Relaxed crystal structures

GdZnGaGe2 (P3m1), relaxed in r2SCAN:
{"group": "P3m1", "cell": {"a": 4.191, "c": 6.845}, "sites": [["Gd", "1a", 0, 0, 0], ["Zn", "1b", "1/3", "2/3", 0.3362], ["Ga", "1c", "2/3", "1/3", 0.6244], ["Ge", "1b", "1/3", "2/3", 0.7417], ["Ge", "1c", "2/3", "1/3", 0.2516]]}

GdGaGe (P3m1), relaxed in r2SCAN:
{"group": "P3m1", "cell": {"a": 4.125, "c": 4.362}, "sites": [["Gd", "1a", 0, 0, 0], ["Ga", "1b", "1/3", "2/3", 0.4036], ["Ge", "1c", "2/3", "1/3", 0.5771]]}
